Relaxed point defects in Fe3Pd2 (I4/mmm)

Each is one defect in a periodic cell, named by the atoms that it adds and removes. Nearby atoms may have rearranged, and its site needn't be the most stable one. Unless it was free, the lattice is the bulk crystal's, which may come from another functional.

One Fe vacancy (Fe35Pd24, net moment 115 μB), relaxed in r2SCAN:
59
Lattice="5.4086 8.1129 0 5.4086 -8.1129 0 -1.3522 4.0565 -9.1881" pbc="T T T"
Fe 4.086 -1.195 -9.169
Fe 6.693 1.295 -9.179
Fe 4.073 1.382 -9.168
Fe 6.624 4.041 -9.174
Fe 6.694 6.812 -9.187
Pd 5.407 -2.726 -7.469
Pd -0.023 2.706 -7.519
Pd 8.109 2.695 -7.462
Pd 8.127 5.383 -7.481
Pd 2.705 -0.014 -7.26
Pd 2.699 2.693 -7.256
Pd 2.709 5.392 -7.26
Pd 2.695 8.092 -7.269
Pd 5.397 8.096 -7.307
Pd 5.404 -0.014 -7.213
Pd 5.397 2.691 -7.201
Pd 5.405 5.39 -7.246
Fe 4.067 -4.09 -5.558
Fe 4.041 -1.504 -5.462
Fe 1.24 1.362 -5.502
Fe 1.217 4.004 -5.484
Fe 6.913 4.053 -5.466
Fe 6.807 6.722 -5.483
Fe 4.072 9.557 -5.519
Fe 6.721 -1.443 -5.45
Fe 4.006 1.295 -5.388
Fe 6.847 1.357 -5.449
Fe 4.031 4.068 -5.393
Fe 4.071 6.823 -5.439
Fe 5.434 -0.012 -3.795
Fe 5.46 2.761 -3.8
Fe 5.393 -5.5 -3.669
Fe 5.394 -2.767 -3.749
Fe 2.658 -2.666 -3.705
Fe 2.552 0.004 -3.722
Fe 8.248 0.053 -3.704
Fe 2.618 2.699 -3.739
Fe 8.225 2.694 -3.686
Fe 2.744 5.5 -3.738
Fe 5.424 5.56 -3.726
Fe 5.398 8.146 -3.63
Pd 4.068 1.365 -1.987
Pd 4.061 4.071 -1.975
Pd 4.068 -4.039 -1.881
Pd 6.77 -4.036 -1.919
Pd 4.06 -1.334 -1.942
Pd 6.756 -1.336 -1.928
Pd 6.766 1.364 -1.932
Pd 6.76 4.071 -1.928
Pd 1.338 -1.327 -1.707
Pd 1.356 1.361 -1.726
Pd 9.488 1.35 -1.669
Pd 4.058 6.783 -1.72
Fe 2.771 -2.756 -0.001
Fe 2.841 0.015 -0.014
Fe 5.409 0 0
Fe 5.392 2.674 -0.02
Fe 2.772 2.762 -0.009
Fe 5.379 5.251 -0.019

One Pd vacancy (Fe36Pd23, net moment 118 μB), relaxed in r2SCAN:
59
Lattice="5.4086 8.1129 0 5.4086 -8.1129 0 -1.3522 4.0565 -9.1881" pbc="T T T"
Fe 4.06 4.074 -9.187
Pd 2.699 0 -7.429
Pd 5.408 -2.705 -7.32
Pd 5.405 -0.001 -7.317
Pd -0.005 2.705 -7.321
Pd 2.705 2.702 -7.314
Pd 5.408 2.707 -7.272
Pd 8.111 2.707 -7.287
Pd 2.705 5.404 -7.269
Pd 5.403 5.409 -7.277
Pd 8.11 5.413 -7.332
Pd 2.701 8.112 -7.278
Pd 5.395 8.114 -7.327
Fe 4.068 -4.026 -5.459
Fe 4.024 -1.352 -5.485
Fe 6.731 -1.375 -5.461
Fe 1.365 1.331 -5.485
Fe 4.016 1.321 -5.454
Fe 6.742 1.345 -5.453
Fe 1.317 4.022 -5.457
Fe 6.78 6.8 -5.482
Fe 4.078 9.504 -5.457
Fe 4.053 4.035 -5.413
Fe 6.801 4.086 -5.447
Fe 4.067 6.766 -5.424
Fe 5.417 -0.097 -3.758
Fe 8.115 0.09 -3.769
Fe 2.635 2.669 -3.766
Fe 5.47 2.675 -3.773
Fe 2.638 5.432 -3.774
Fe 5.48 5.439 -3.771
Fe 5.426 8.207 -3.756
Fe 5.336 -5.335 -3.658
Fe 2.785 -2.764 -3.661
Fe 5.346 -2.756 -3.658
Fe 2.716 -0.101 -3.739
Fe 8.182 2.769 -3.669
Pd 4.061 1.33 -1.962
Pd 4.057 4.056 -1.992
Pd 4.06 6.783 -1.973
Pd 6.727 -4.054 -1.869
Pd 1.358 -1.356 -1.893
Pd 6.769 -1.352 -1.892
Pd 1.354 1.355 -1.894
Pd 6.763 1.353 -1.901
Pd 6.8 4.055 -1.875
Pd 4.066 -1.416 -1.826
Pd 9.464 1.414 -1.843
Fe 5.429 -5.412 -0.037
Fe 2.682 -2.697 -0.031
Fe 5.445 -2.689 -0.021
Fe 8.145 -2.698 -0.015
Fe 2.719 0.017 -0.009
Fe 8.111 -0.015 -0.005
Fe 2.742 2.703 -0.017
Fe 5.376 2.696 -0.017
Fe 8.078 2.689 -0.03
Fe 5.369 5.409 -0.027
Fe 5.397 8.097 -0.018
